Relaxed structures from a DFT study of interstitial N in a stack of amorphous Al2O3 between TaN(001) electrodes with 4.8 more O per nm²

They can include metastable forms and reference structures, such as a clean host or a free molecule. Learned potentials proposed many of the starting structures, and made any amorphous part.

A periodic cell (Al74N66O123Ta65), relaxed in r2SCAN:
328
Lattice="11.2093 0 0 0 11.2093 0 0.498 0.6534 28.3626" pbc="T T T"
N 0.641 0.147 0.065
Ta 2.818 0.481 0.117
N 9.197 1.911 0.118
N 2.34 2.752 0.1
N 6.625 3.654 0.071
N 10.836 4.518 0.073
N 3.909 5.344 0.075
N 8.27 6.163 0.09
Ta 7.714 8.371 0.068
Ta 0.982 9.145 0.09
Ta 5.32 10.032 0.109
N 7.479 10.575 0.108
Ta 9.674 10.922 0.195
N 4.513 3.084 2.022
N 6.007 5.814 2.002
Ta 1.267 7.186 2.02
N 0.301 2.312 2.095
N 1.739 5.031 2.08
Ta 5.768 7.939 2.131
Ta 3.069 9.66 2.142
Ta 0.358 0.176 2.204
Ta 4.885 0.911 2.177
N 7.062 1.556 2.157
N 8.702 4.016 2.162
N 10.36 6.604 2.245
N 3.51 7.486 2.222
Ta 10.099 8.858 2.162
N 2.634 0.68 2.251
Ta 9.318 1.925 2.294
Ta 2.381 2.916 2.286
Ta 6.514 3.749 2.274
Ta 10.883 4.371 2.281
Ta 3.906 5.26 2.26
Ta 8.194 6.148 2.344
N 7.951 8.393 2.287
Ta 7.215 10.541 2.263
N 0.992 9.339 2.408
N 5.127 9.961 2.444
N 9.392 10.941 2.387
N 1.453 6.993 4.248
Ta 2.71 0.723 4.325
Ta 11.205 2.293 4.296
Ta 4.31 3.279 4.252
Ta 1.89 4.84 4.312
Ta 6.206 5.785 4.283
Ta 6.911 1.309 4.373
N 8.982 2.035 4.44
Ta 8.558 4.208 4.413
N 10.832 4.505 4.424
N 4.025 5.492 4.446
N 5.598 7.89 4.368
Ta 7.728 8.283 4.417
N 9.962 8.846 4.413
N 3.137 9.806 4.376
N 7.543 10.411 4.415
N 0.61 0.12 4.471
N 4.783 1.079 4.471
N 6.48 3.528 4.493
Ta 9.639 11.09 4.523
N 2.149 2.736 4.576
Ta 10.552 6.725 4.556
Ta 3.446 7.638 4.57
Ta 1.001 9.14 4.604
Ta 5.322 10.086 4.624
N 8.375 6.31 4.664
N 7.032 1.495 6.512
N 4.435 3.216 6.46
N 5.979 5.873 6.465
N 2.598 0.614 6.649
Ta 9.241 1.756 6.604
N 11.293 2.461 6.562
N 8.824 3.994 6.59
Ta 10.873 4.661 6.579
N 1.79 4.997 6.565
Ta 3.929 5.211 6.62
Ta 1.256 7.13 6.556
Ta 5.597 8.086 6.621
Ta 10.083 8.698 6.601
Ta 2.975 9.598 6.577
Ta 7.168 10.477 6.564
N 9.376 10.761 6.626
Ta 0.328 0.263 6.673
Ta 6.621 3.732 6.726
N 3.458 7.432 6.737
N 7.823 8.352 6.707
Ta 4.846 1.192 6.816
Ta 2.22 2.802 6.794
N 10.282 6.647 6.778
N 0.887 9.342 6.839
N 5.002 10.235 6.848
Ta 8.046 6.082 6.86
Ta 6.812 1.595 8.73
N 9.126 1.82 8.744
N 10.851 4.476 8.733
N 1.384 7.061 8.74
N 7.309 10.692 8.695
Ta 9.639 11.002 8.729
Ta 4.284 3.176 8.78
Ta 1.783 4.752 8.789
N 3.94 5.378 8.774
N 8.717 5.891 8.826
N 9.89 8.766 8.825
N 2.994 9.678 8.788
Ta 2.465 0.707 8.947
Ta 11.345 2.39 8.913
Ta 8.576 3.837 8.885
N 7.501 6.549 8.919
Ta 3.462 7.617 8.911
N 5.516 7.936 8.899
N 0.47 11.367 8.886
N 4.663 1.011 9.001
N 6.367 3.721 9.009
Ta 5.201 10.067 8.988
N 2.208 2.747 9.053
Ta 10.566 6.735 9.107
Ta 7.497 8.612 9.113
Ta 0.848 9.167 9.122
Ta 5.844 5.56 9.577
O 3.426 7.272 10.73
O 6.593 1.363 10.774
O 11.227 2.34 10.811
O 8.648 3.796 10.806
O 2.742 0.706 10.897
O 4.189 2.983 10.879
O 1.791 4.864 10.901
O 7.862 8.852 10.921
O 0.854 9.229 10.925
O 4.952 10.309 10.943
O 9.677 11.157 10.865
Al 4.697 1.136 10.998
O 10.608 6.451 10.954
O 5.991 5.323 11.375
Al 2.869 3.727 11.808
Al 10.644 1.09 11.86
Al 0.695 5.858 11.943
Al 8.869 9.925 11.854
Al 7.725 1.633 12.088
Al 9.606 3.877 12.263
Al 3.318 6.824 12.406
Al 4.277 9.672 12.452
O 9.392 2.129 12.658
O 1.559 7.236 12.717
Al 0.937 9.132 12.716
Al 2.443 0.736 12.754
O 4.414 0.979 12.775
Al 6.71 4.622 12.833
O 10.16 9.212 12.818
O 2.601 9.984 12.803
O 7.908 11.158 12.791
O 2.095 2.612 12.938
O 6.632 2.807 12.92
O 11.187 4.519 12.944
O 3.443 5.091 12.892
O 4.553 7.939 12.928
O 0.574 0.311 12.993
O 8.458 4.869 13.184
O 7.069 7.096 13.236
Al 5.452 1.896 13.892
Al 6.056 8.33 13.919
Al 8.446 6.43 14.009
O 5.181 9.973 14.021
Al 0.746 3.561 14.313
O 5.749 4.873 14.298
Al 3.976 4.553 14.545
O 10.033 7.094 14.462
Al 9.948 8.988 14.585
O 7.887 9.165 14.569
Al 7.935 11.013 14.567
O 0.608 9.276 14.654
O 2.662 0.427 14.789
O 4.26 2.748 14.846
O 6.637 1.014 14.896
Al 0.432 11.463 14.888
O 9.736 11.05 14.978
O 0.763 2.005 15.091
O 2.261 4.12 15.194
Al 3.899 10.405 15.218
Al 2.614 2.165 15.496
O 10.636 4.223 15.564
Al 6.05 6.017 15.606
O 3.996 6.115 15.61
O 7.828 6.223 15.622
Al 10.775 5.981 15.671
O 5.821 7.877 15.671
O 1.256 6.522 15.794
O 3.153 8.871 15.801
Al 1.48 8.318 15.885
Al 7.698 8.814 16.348
O 9.606 9.016 16.483
Al 6.338 0.703 16.63
O 7.671 10.671 16.608
O 4.793 11.033 16.642
Al 2.549 5.337 16.653
Al 4.246 7.739 16.659
O 0.374 11.123 16.696
Al 9.722 11.02 16.915
Al 9.738 3.439 16.965
O 8.127 4.068 17.076
O 9.931 6.328 17.174
O 9.647 1.692 17.256
O 2.543 1.867 17.259
O 6.095 5.486 17.289
O 3.964 4.253 17.355
Al 8.09 5.912 17.475
O 0.85 8.38 17.539
O 6.289 2.054 17.604
O 7.589 7.706 17.686
Al 10.342 7.938 17.724
Al 6.54 3.716 17.842
O 1.538 4.316 17.774
Al 1.55 0.494 17.908
O 3.152 6.83 17.887
O 4.961 8.779 18.009
Al 4.3 10.428 18.298
Al 2.975 3.25 18.429
O 2.602 10.43 18.372
O 10.199 3.888 18.681
Al 4.66 5.363 18.687
O 9.601 10.905 18.774
Al 1.846 7.665 18.872
Al 6.351 8.076 18.884
Al 10.008 1.452 19
Al 0.495 4.718 19.067
O 0.567 1.301 19.24
O 8.078 5.495 19.273
O 0.59 6.434 19.337
O 9.877 8.226 19.326
O 5.834 4.147 19.407
O 5.595 6.697 19.58
O 3.311 4.655 19.711
O 7.262 9.32 19.658
O 5.109 11.161 19.677
O 3.098 2.004 19.878
Al 9.014 9.676 20.019
Al 9.022 4.247 20.169
O 9.223 2.305 20.369
O 1.571 8.411 20.449
O 0.942 3.791 20.528
Al 6.601 5.479 20.527
Al 1.458 2.089 20.562
Al 11.038 7.637 20.599
Al 6.46 10.512 20.756
Al 4.383 1.167 21.004
O 8.189 10.97 21.084
O 10.069 5.317 21.265
O 7.611 4.237 21.373
Al 3.672 4.357 21.386
O 10.005 9.02 21.487
Al 8.728 1.272 21.719
O 4.979 5.503 21.711
O 5.935 0.671 21.838
O 7.692 6.83 21.811
O 5.882 9.141 21.85
Al 0.607 4.905 21.974
O 3.544 11.057 21.983
O 4.244 2.79 22.07
O 0.583 6.82 22.077
O 1.392 1.433 22.171
Al 1.754 8.176 22.322
O 10.168 0.601 22.549
O 2.362 4.929 22.531
Al 9.092 6.096 22.587
O 3.534 8.141 22.589
O 1.086 9.846 22.665
Al 10.532 10.068 22.746
Al 6.886 8.005 22.82
Al 4.466 9.725 22.803
Al 4.381 6.601 22.938
O 7.734 2.058 22.953
O 11.148 3.559 22.976
Al 7.458 3.784 23.037
Al 2.119 11.219 23.01
Al 11.2 1.852 23.317
Al 6.519 0.78 23.515
O 8.78 4.732 23.704
Al 4.551 3.029 23.831
O 5.839 7.014 23.823
O 9.813 7.146 23.873
O 5.998 4.111 23.954
O 7.814 8.814 24.046
O 5.624 10.338 24.063
O 1.584 7.822 24.315
O 5.151 1.511 24.425
O 3.891 5.694 24.376
O 3.195 10.302 24.357
O 1.082 0.803 24.534
O 2.888 3.165 24.54
Al 2.311 4.903 24.497
O 10.344 9.767 24.49
O 9.995 2.303 24.644
Al 10.232 4.085 24.572
O 0.491 5.236 24.595
O 7.805 11.417 24.668
Al 11.346 6.928 24.764
Al 5.562 5.535 25.056
Al 9.244 8.405 25.09
Al 2.505 8.919 25.333
Al 7.011 9.919 25.261
Al 4.528 11.29 25.336
Al 8.88 1.299 25.521
Al 2.093 1.989 25.566
Al 11.317 10.768 25.563
O 9.552 4.556 26.249
O 10.576 7.56 26.243
O 5.004 4.161 26.308
O 2.29 5.352 26.31
O 6.557 6.3 26.317
O 3.809 8.266 26.276
O 1.366 9.853 26.347
O 3.314 1.021 26.354
O 0.872 2.832 26.44
O 8.198 9.103 26.416
O 5.781 10.639 26.446
O 7.741 2.203 26.469
O 10.102 11.611 26.472
Ta 9.316 4.626 28.027
Ta 4.929 3.878 28.091
Ta 2.277 5.498 28.093
Ta 6.7 6.495 28.143
N 1.812 7.618 28.147
Ta 3.866 8.169 28.175
N 5.384 1.705 28.316
Ta 7.422 2.141 28.287
Ta 0.596 2.993 28.296
Ta 10.913 7.472 28.327
N 6.05 8.523 28.32
N 10.431 9.482 28.345
N 3.633 10.247 28.31

A periodic cell (Al74N66O123Ta65), relaxed in r2SCAN:
328
Lattice="11.2093 0 0 0 11.2093 0 0.498 0.6534 28.3626" pbc="T T T"
Ta 7.806 8.373 0.033
N 0.587 0.158 0.117
Ta 2.838 0.598 0.099
N 9.151 1.868 0.103
N 2.32 2.74 0.08
N 6.58 3.647 0.073
N 10.827 4.529 0.073
N 3.921 5.346 0.077
N 8.26 6.147 0.077
N 5.619 7.933 0.08
Ta 0.946 9.136 0.13
N 3.091 9.629 0.138
Ta 5.261 10.128 0.119
N 7.415 10.544 0.142
Ta 9.628 10.911 0.179
N 4.524 3.144 1.988
N 8.635 3.93 2.035
Ta 4.809 0.983 2.087
N 0.232 2.457 2.084
N 1.7 4.941 2.13
N 6.061 5.863 2.062
Ta 1.321 7.175 2.071
Ta 10.034 8.796 2.095
Ta 0.314 0.272 2.249
N 2.593 0.558 2.219
N 7 1.464 2.233
N 3.573 7.396 2.165
Ta 5.75 8.033 2.233
N 7.937 8.273 2.224
Ta 9.269 1.873 2.286
Ta 2.39 2.807 2.268
Ta 6.542 3.735 2.3
Ta 10.686 4.46 2.271
Ta 3.921 5.242 2.282
Ta 8.269 6.083 2.339
N 10.398 6.629 2.257
Ta 2.929 9.457 2.308
N 5.024 10.058 2.343
Ta 7.246 10.408 2.342
N 0.841 9.37 2.416
N 9.396 10.875 2.394
Ta 4.256 3.251 4.239
Ta 2.611 0.76 4.3
Ta 11.177 2.27 4.275
Ta 8.598 4.159 4.309
Ta 1.92 4.867 4.307
Ta 6.142 5.707 4.312
N 1.284 6.925 4.283
N 4.718 1.07 4.412
N 8.945 1.994 4.44
Ta 3.339 7.6 4.389
Ta 7.68 8.35 4.373
N 9.953 8.807 4.397
N 3.131 9.826 4.438
Ta 6.856 1.291 4.484
N 2.083 2.791 4.548
N 6.459 3.495 4.496
N 10.861 4.463 4.453
N 3.999 5.477 4.479
N 5.533 7.891 4.504
Ta 5.337 10.121 4.474
N 7.595 10.47 4.479
Ta 9.659 11.102 4.545
N 0.596 11.3 4.502
Ta 10.38 6.625 4.604
Ta 0.984 9.104 4.597
N 8.225 6.278 4.669
N 4.256 3.168 6.443
N 11.214 2.475 6.532
N 1.803 4.964 6.523
N 2.614 0.607 6.639
N 7.05 1.345 6.578
Ta 9.213 1.775 6.603
N 8.618 4.046 6.613
Ta 3.959 5.22 6.641
N 6.039 5.743 6.551
Ta 1.226 7.105 6.574
N 3.45 7.433 6.624
Ta 10.064 8.672 6.588
Ta 2.94 9.54 6.564
Ta 7.167 10.36 6.589
Ta 0.369 0.291 6.697
Ta 4.827 1.168 6.723
Ta 6.43 3.51 6.748
Ta 10.85 4.622 6.714
N 7.855 8.334 6.652
N 5.004 10.184 6.654
N 9.412 10.781 6.65
Ta 2.102 2.769 6.794
Ta 5.639 8.014 6.786
N 0.856 9.346 6.832
Ta 8.069 6.193 6.895
N 10.268 6.626 6.855
N 1.424 7.066 8.74
N 2.978 9.655 8.748
N 7.329 10.587 8.701
Ta 9.687 11.038 8.748
Ta 6.86 1.508 8.754
N 9.129 1.781 8.773
Ta 4.224 3.172 8.758
Ta 1.641 4.837 8.775
N 3.898 5.369 8.754
N 9.955 8.849 8.832
Ta 2.461 0.708 8.936
N 4.681 0.968 8.892
Ta 11.29 2.44 8.922
N 6.265 3.673 8.946
N 10.6 4.499 8.858
N 7.68 5.656 8.912
N 8.466 6.79 8.895
Ta 3.581 7.562 8.902
Ta 5.144 9.907 8.859
N 0.489 11.366 8.915
N 2.152 2.787 9.031
Ta 8.411 3.726 8.954
Ta 10.528 6.763 9.143
N 5.736 7.731 9.088
Ta 0.9 9.135 9.14
Ta 7.646 8.631 9.235
Ta 5.784 5.585 9.636
O 3.438 7.282 10.74
O 6.597 1.332 10.751
O 11.191 2.414 10.839
O 4.166 2.955 10.839
O 2.759 0.695 10.863
O 8.494 3.456 10.93
O 1.768 4.895 10.897
O 0.888 9.23 10.936
O 4.953 10.288 10.883
O 9.737 11.208 10.879
Al 4.722 1.056 10.951
O 10.572 6.464 10.991
O 7.904 8.903 11.034
O 5.983 5.311 11.411
Al 2.86 3.734 11.774
Al 10.701 1.129 11.905
Al 8.913 10.022 11.902
Al 7.815 1.806 11.98
Al 0.697 5.889 11.958
Al 9.664 3.838 12.259
Al 3.327 6.832 12.408
Al 4.311 9.649 12.402
O 4.433 0.977 12.737
O 1.572 7.256 12.731
Al 0.968 9.172 12.73
Al 2.494 0.736 12.753
O 9.498 2.137 12.792
Al 6.745 4.627 12.849
O 10.196 9.257 12.831
O 2.645 9.988 12.798
O 7.952 11.275 12.764
O 2.1 2.611 12.911
O 6.649 2.827 12.909
O 3.454 5.089 12.874
O 4.582 7.928 12.929
O 11.213 4.541 12.958
O 0.629 11.505 12.995
O 8.506 4.897 13.113
O 7.098 7.099 13.239
Al 5.481 1.887 13.851
Al 6.089 8.347 13.902
Al 8.487 6.436 13.992
O 5.21 9.98 13.984
Al 0.77 3.563 14.309
O 5.775 4.88 14.301
Al 4.001 4.554 14.523
O 10.062 7.115 14.461
O 7.904 9.217 14.546
Al 7.97 11.078 14.525
Al 9.973 9.013 14.589
O 0.637 9.298 14.666
O 2.704 0.435 14.78
O 4.285 2.746 14.811
O 6.648 1.029 14.894
Al 0.46 11.471 14.894
O 9.763 11.073 14.978
O 0.803 2.009 15.091
O 2.292 4.123 15.189
Al 3.934 10.403 15.188
Al 2.651 2.167 15.491
O 10.659 4.232 15.569
Al 6.081 6.033 15.593
O 4.022 6.126 15.601
O 7.863 6.205 15.603
Al 10.801 5.991 15.668
O 5.858 7.897 15.66
O 1.283 6.528 15.791
O 3.181 8.876 15.791
Al 1.509 8.324 15.883
Al 7.707 8.856 16.331
O 9.621 9.037 16.474
Al 6.353 0.717 16.621
Al 2.577 5.343 16.641
Al 4.274 7.744 16.645
O 7.697 10.698 16.621
O 4.818 11.029 16.626
O 0.391 11.138 16.702
Al 9.731 11.038 16.912
Al 9.756 3.453 16.964
O 8.142 4.077 17.087
O 9.954 6.342 17.17
O 9.664 1.708 17.26
O 2.576 1.872 17.257
O 6.117 5.513 17.282
O 3.997 4.261 17.352
Al 8.112 5.926 17.465
O 0.868 8.385 17.534
O 6.287 2.067 17.598
O 7.616 7.727 17.662
Al 10.354 7.957 17.712
Al 6.543 3.729 17.827
O 1.568 4.322 17.771
Al 1.573 0.503 17.906
O 3.177 6.837 17.884
O 4.985 8.784 17.998
Al 4.32 10.433 18.282
Al 3.003 3.258 18.423
O 2.622 10.435 18.371
O 10.223 3.905 18.681
Al 4.677 5.383 18.683
O 9.62 10.918 18.777
Al 1.865 7.675 18.868
Al 6.378 8.082 18.867
Al 10.027 1.463 19
Al 0.524 4.726 19.062
O 0.587 1.315 19.239
O 8.102 5.526 19.272
O 0.618 6.439 19.345
O 9.9 8.239 19.321
O 5.857 4.168 19.4
O 5.614 6.714 19.579
O 3.333 4.662 19.709
O 7.278 9.32 19.66
O 5.12 11.164 19.673
O 3.115 2.013 19.879
Al 9.029 9.687 20.013
Al 9.041 4.266 20.158
O 9.238 2.321 20.366
O 1.584 8.423 20.447
O 0.962 3.805 20.533
Al 6.621 5.498 20.518
Al 1.475 2.102 20.561
Al 11.053 7.642 20.595
Al 6.469 10.517 20.749
Al 4.391 1.172 20.999
O 8.195 10.984 21.078
O 10.088 5.336 21.263
O 7.629 4.254 21.368
Al 3.685 4.369 21.386
O 10.012 9.029 21.485
Al 8.728 1.288 21.711
O 4.988 5.518 21.714
O 5.937 0.674 21.837
O 7.695 6.841 21.808
O 5.886 9.152 21.849
Al 0.626 4.921 21.976
O 3.546 11.068 21.984
O 4.251 2.801 22.076
O 0.598 6.838 22.088
O 1.397 1.446 22.171
Al 1.765 8.197 22.313
O 10.168 0.615 22.542
O 2.381 4.949 22.539
Al 9.095 6.104 22.575
O 3.539 8.154 22.594
O 1.091 9.86 22.663
Al 10.538 10.085 22.737
Al 6.882 8.011 22.813
Al 4.47 9.736 22.794
O 7.73 2.071 22.95
Al 4.377 6.607 22.941
O 11.163 3.577 22.982
Al 7.459 3.801 23.031
Al 2.12 11.233 23.011
Al 11.2 1.867 23.31
Al 6.513 0.795 23.512
O 8.785 4.746 23.698
Al 4.552 3.048 23.838
O 5.84 7.025 23.827
O 9.812 7.165 23.858
O 6 4.133 23.953
O 7.799 8.827 24.046
O 5.612 10.348 24.066
O 1.591 7.846 24.337
O 5.147 1.525 24.43
O 3.886 5.728 24.397
O 3.186 10.32 24.363
O 1.073 0.816 24.534
Al 2.314 4.923 24.526
O 10.344 9.785 24.484
O 9.985 2.315 24.628
O 2.89 3.182 24.556
Al 10.236 4.097 24.57
O 0.496 5.255 24.604
Al 11.348 6.947 24.744
O 7.789 11.425 24.672
Al 5.562 5.561 25.064
Al 9.239 8.426 25.06
Al 6.988 9.93 25.261
Al 4.512 11.304 25.329
Al 2.501 8.948 25.356
Al 8.868 1.319 25.507
Al 2.077 2.003 25.568
Al 11.313 10.783 25.57
O 9.544 4.543 26.237
O 10.557 7.574 26.224
O 5.006 4.188 26.289
O 2.285 5.364 26.344
O 3.802 8.329 26.339
O 3.287 1.015 26.358
O 0.854 2.837 26.444
O 6.52 6.347 26.357
O 8.196 9.116 26.409
O 1.365 9.879 26.368
O 7.724 2.187 26.478
O 5.741 10.631 26.46
O 10.081 11.628 26.463
Ta 9.312 4.602 28.021
Ta 4.925 3.845 28.061
Ta 2.28 5.537 28.129
N 5.381 1.744 28.195
Ta 6.663 6.492 28.187
N 1.777 7.607 28.207
Ta 3.879 8.142 28.222
N 10.444 9.528 28.248
Ta 7.417 2.133 28.301
Ta 0.53 2.975 28.302
Ta 10.825 7.491 28.282

A periodic cell (Al74N66O123Ta65), relaxed in r2SCAN:
328
Lattice="11.2093 0 0 0 11.2093 0 0.498 0.6534 28.3626" pbc="T T T"
N 5.571 7.929 0.049
N 9.941 8.878 0.023
N 0.63 0.145 0.103
Ta 2.838 0.568 0.097
N 9.136 1.954 0.104
N 2.314 2.767 0.095
N 6.605 3.655 0.1
N 10.815 4.503 0.088
N 3.907 5.34 0.082
Ta 7.808 8.291 0.057
N 3.12 9.618 0.095
Ta 5.267 10.162 0.109
Ta 0.959 9.129 0.153
N 7.427 10.543 0.181
Ta 9.657 11.039 0.205
N 4.533 3.104 2.02
Ta 8.262 6.295 2.012
Ta 4.885 0.93 2.12
N 0.264 2.383 2.1
N 6.025 5.858 2.072
Ta 1.27 7.22 2.096
Ta 0.351 0.26 2.239
N 2.642 0.606 2.2
N 7.047 1.545 2.22
N 8.667 4.083 2.229
N 1.711 4.989 2.16
N 3.521 7.42 2.192
Ta 5.789 7.962 2.187
Ta 10.046 8.764 2.157
Ta 2.913 9.493 2.249
Ta 9.262 1.91 2.3
Ta 2.395 2.874 2.284
Ta 6.516 3.79 2.294
Ta 10.806 4.376 2.267
Ta 3.888 5.224 2.271
N 10.412 6.589 2.298
N 7.926 8.455 2.338
N 5.039 9.956 2.318
Ta 7.207 10.517 2.336
N 0.824 9.37 2.445
N 9.419 10.885 2.37
Ta 4.231 3.234 4.248
Ta 2.628 0.721 4.284
Ta 11.17 2.273 4.318
Ta 6.164 5.734 4.32
N 8.301 6.374 4.278
N 1.323 6.945 4.306
N 4.755 1.068 4.443
N 6.426 3.485 4.434
N 10.789 4.472 4.41
Ta 1.882 4.848 4.407
N 3.988 5.474 4.436
N 5.541 7.899 4.446
N 3.154 9.818 4.405
Ta 5.348 10.127 4.446
Ta 6.911 1.296 4.453
N 8.949 2.037 4.465
Ta 8.536 4.229 4.523
Ta 3.365 7.613 4.466
Ta 7.663 8.373 4.496
N 9.964 8.831 4.473
N 7.603 10.463 4.471
Ta 9.659 11.106 4.487
N 0.598 11.304 4.507
N 2.074 2.739 4.56
Ta 10.428 6.68 4.623
Ta 1.001 9.132 4.645
N 4.43 3.165 6.451
Ta 6.566 3.761 6.546
N 5.962 5.828 6.512
N 2.589 0.615 6.644
N 7 1.483 6.59
Ta 9.248 1.748 6.608
N 11.281 2.482 6.568
Ta 10.718 4.65 6.571
N 1.656 5.013 6.601
Ta 3.858 5.179 6.597
Ta 8.127 6.059 6.559
Ta 1.202 7.147 6.581
Ta 2.948 9.565 6.574
N 5.003 10.198 6.635
Ta 7.17 10.42 6.578
N 9.37 10.795 6.627
Ta 0.343 0.267 6.71
N 8.703 3.886 6.695
N 3.451 7.416 6.657
Ta 5.648 8.057 6.749
N 7.855 8.311 6.731
Ta 10.039 8.754 6.657
Ta 4.79 1.133 6.796
Ta 2.216 2.846 6.771
N 10.252 6.684 6.923
N 0.863 9.347 6.869
N 7.799 5.728 8.64
Ta 6.731 1.437 8.747
N 1.417 7.063 8.735
N 7.334 10.617 8.712
N 9.073 1.854 8.781
Ta 4.313 3.159 8.763
N 6.466 3.584 8.773
N 10.771 4.552 8.778
Ta 1.731 4.776 8.787
N 3.915 5.34 8.75
N 3.013 9.633 8.769
Ta 9.698 11.066 8.757
Ta 11.282 2.385 8.91
Ta 8.736 3.887 8.932
Ta 3.581 7.526 8.9
N 9.954 8.921 8.898
Ta 5.17 9.926 8.852
N 0.52 11.387 8.925
Ta 2.505 0.705 8.956
N 4.653 0.928 8.986
N 2.18 2.736 9.008
N 5.761 7.72 9.012
N 8.488 6.809 9.183
Ta 10.493 6.873 9.228
Ta 0.934 9.138 9.153
Ta 7.67 8.606 9.27
Ta 5.91 5.519 9.442
O 3.441 7.277 10.73
O 6.617 1.346 10.776
O 11.249 2.378 10.812
O 4.216 2.938 10.843
O 8.788 3.985 10.786
O 2.75 0.693 10.907
O 1.817 4.849 10.902
O 4.968 10.289 10.907
O 9.724 11.197 10.895
Al 4.706 1.037 10.99
O 10.658 6.471 11.049
O 0.932 9.232 10.956
O 7.846 8.951 11.08
O 6.105 5.267 11.238
Al 2.914 3.707 11.784
Al 10.686 1.134 11.872
Al 8.939 9.988 11.915
Al 0.764 5.853 11.972
Al 7.724 1.631 12.126
Al 9.658 3.923 12.302
Al 3.369 6.814 12.395
Al 4.318 9.646 12.412
O 9.394 2.178 12.617
Al 0.997 9.109 12.739
Al 2.477 0.737 12.774
O 4.444 0.984 12.776
Al 6.732 4.712 12.813
O 1.623 7.227 12.754
O 10.223 9.223 12.835
O 2.651 9.982 12.838
O 7.954 11.196 12.836
O 2.133 2.617 12.939
O 6.648 2.853 12.892
O 3.502 5.077 12.869
O 4.603 7.922 12.916
O 0.601 0.347 13.011
O 11.239 4.526 12.976
O 8.489 4.865 13.218
O 7.056 6.996 13.244
Al 5.476 1.931 13.874
Al 6.101 8.318 13.89
Al 8.483 6.429 14.026
O 5.227 9.961 13.994
Al 0.789 3.566 14.33
O 5.772 4.871 14.299
Al 4.002 4.556 14.54
O 10.067 7.094 14.472
O 7.912 9.133 14.531
Al 9.988 8.987 14.594
Al 7.938 11.003 14.6
O 0.645 9.277 14.67
O 2.694 0.436 14.789
O 6.652 1.04 14.886
O 4.285 2.756 14.851
Al 0.452 11.475 14.895
O 9.754 11.048 14.986
O 0.798 2.013 15.108
O 2.295 4.133 15.198
Al 3.928 10.397 15.177
Al 2.651 2.161 15.508
O 10.659 4.224 15.575
Al 6.073 6.022 15.601
O 4.029 6.125 15.609
O 7.853 6.259 15.638
Al 10.806 5.981 15.685
O 5.861 7.893 15.665
O 1.285 6.523 15.805
O 3.183 8.871 15.795
Al 1.513 8.319 15.897
Al 7.689 8.771 16.318
O 9.613 9.015 16.477
Al 6.337 0.709 16.612
O 7.658 10.651 16.561
O 4.8 11.033 16.622
Al 2.574 5.344 16.657
Al 4.274 7.744 16.655
O 0.391 11.129 16.701
Al 9.741 11.015 16.913
Al 9.748 3.441 16.963
O 8.137 4.076 17.073
O 9.953 6.329 17.183
O 9.653 1.693 17.251
O 2.565 1.869 17.27
O 6.111 5.497 17.287
O 3.984 4.257 17.359
Al 8.107 5.918 17.487
O 0.863 8.383 17.543
O 6.305 2.053 17.6
O 7.609 7.71 17.698
Al 10.352 7.945 17.722
Al 6.546 3.718 17.835
O 1.556 4.323 17.776
Al 1.566 0.498 17.914
O 3.172 6.836 17.888
O 4.981 8.785 18.003
Al 4.312 10.434 18.284
Al 2.989 3.258 18.436
O 2.614 10.43 18.374
O 10.211 3.886 18.68
Al 4.673 5.371 18.69
O 9.601 10.909 18.767
Al 1.859 7.668 18.876
Al 6.365 8.081 18.886
Al 10.012 1.458 18.997
Al 0.505 4.722 19.064
O 0.571 1.303 19.242
O 8.093 5.5 19.278
O 0.605 6.437 19.344
O 9.889 8.236 19.325
O 5.848 4.154 19.404
O 5.605 6.704 19.583
O 3.323 4.658 19.713
O 7.267 9.326 19.661
O 5.111 11.167 19.673
O 3.099 2.009 19.885
Al 9.018 9.684 20.017
Al 9.028 4.247 20.171
O 9.224 2.312 20.366
O 1.577 8.42 20.45
O 0.948 3.798 20.529
Al 6.611 5.488 20.529
Al 1.459 2.094 20.566
Al 11.045 7.646 20.599
Al 6.46 10.52 20.752
Al 4.378 1.169 21.006
O 8.186 10.984 21.076
O 10.074 5.322 21.265
O 7.613 4.242 21.374
Al 3.672 4.362 21.39
O 10.003 9.03 21.485
Al 8.72 1.284 21.717
O 4.978 5.508 21.713
O 5.928 0.672 21.839
O 7.682 6.834 21.802
O 5.879 9.15 21.844
Al 0.61 4.913 21.975
O 3.538 11.061 21.988
O 4.238 2.796 22.079
O 0.587 6.83 22.08
O 1.39 1.437 22.176
Al 1.755 8.188 22.321
O 10.161 0.608 22.539
O 2.363 4.939 22.534
Al 9.084 6.102 22.576
O 3.532 8.15 22.587
O 1.08 9.852 22.664
Al 10.526 10.077 22.747
Al 6.879 8.011 22.813
Al 4.465 9.729 22.796
Al 4.375 6.607 22.935
O 7.72 2.068 22.951
O 11.15 3.56 22.974
Al 7.446 3.796 23.039
Al 2.111 11.222 23.015
Al 11.191 1.852 23.315
Al 6.505 0.791 23.515
O 8.775 4.74 23.695
Al 4.539 3.044 23.841
O 5.831 7.025 23.817
O 9.803 7.165 23.85
O 5.986 4.125 23.962
O 7.802 8.834 24.033
O 5.606 10.342 24.069
O 1.581 7.838 24.32
O 5.134 1.52 24.425
O 3.875 5.719 24.383
O 3.176 10.313 24.368
O 1.064 0.806 24.541
Al 2.3 4.924 24.509
O 10.335 9.789 24.492
O 9.979 2.303 24.63
O 2.876 3.184 24.557
Al 10.229 4.085 24.554
O 0.484 5.25 24.586
Al 11.334 6.945 24.744
O 7.784 11.429 24.67
Al 5.54 5.551 25.068
Al 9.229 8.419 25.076
Al 2.472 8.946 25.35
Al 7 9.929 25.267
Al 4.508 11.3 25.326
Al 8.862 1.312 25.518
Al 2.069 1.998 25.563
Al 11.298 10.772 25.59
O 9.55 4.532 26.215
O 10.562 7.587 26.212
O 4.977 4.167 26.308
O 2.27 5.414 26.326
O 6.461 6.347 26.338
O 3.771 8.304 26.326
O 3.285 1.021 26.357
O 0.851 2.833 26.446
O 8.195 9.127 26.401
O 1.349 9.862 26.38
O 7.727 2.184 26.492
O 5.744 10.65 26.456
O 10.08 11.632 26.488
Ta 9.286 4.658 27.983
Ta 4.889 3.844 28.085
Ta 2.296 5.603 28.104
N 8.716 6.743 28.117
N 5.377 1.758 28.218
Ta 6.685 6.505 28.173
Ta 3.909 8.145 28.189
Ta 7.42 2.103 28.32
Ta 0.535 2.923 28.302
Ta 10.699 7.386 28.302
N 1.757 7.622 28.296
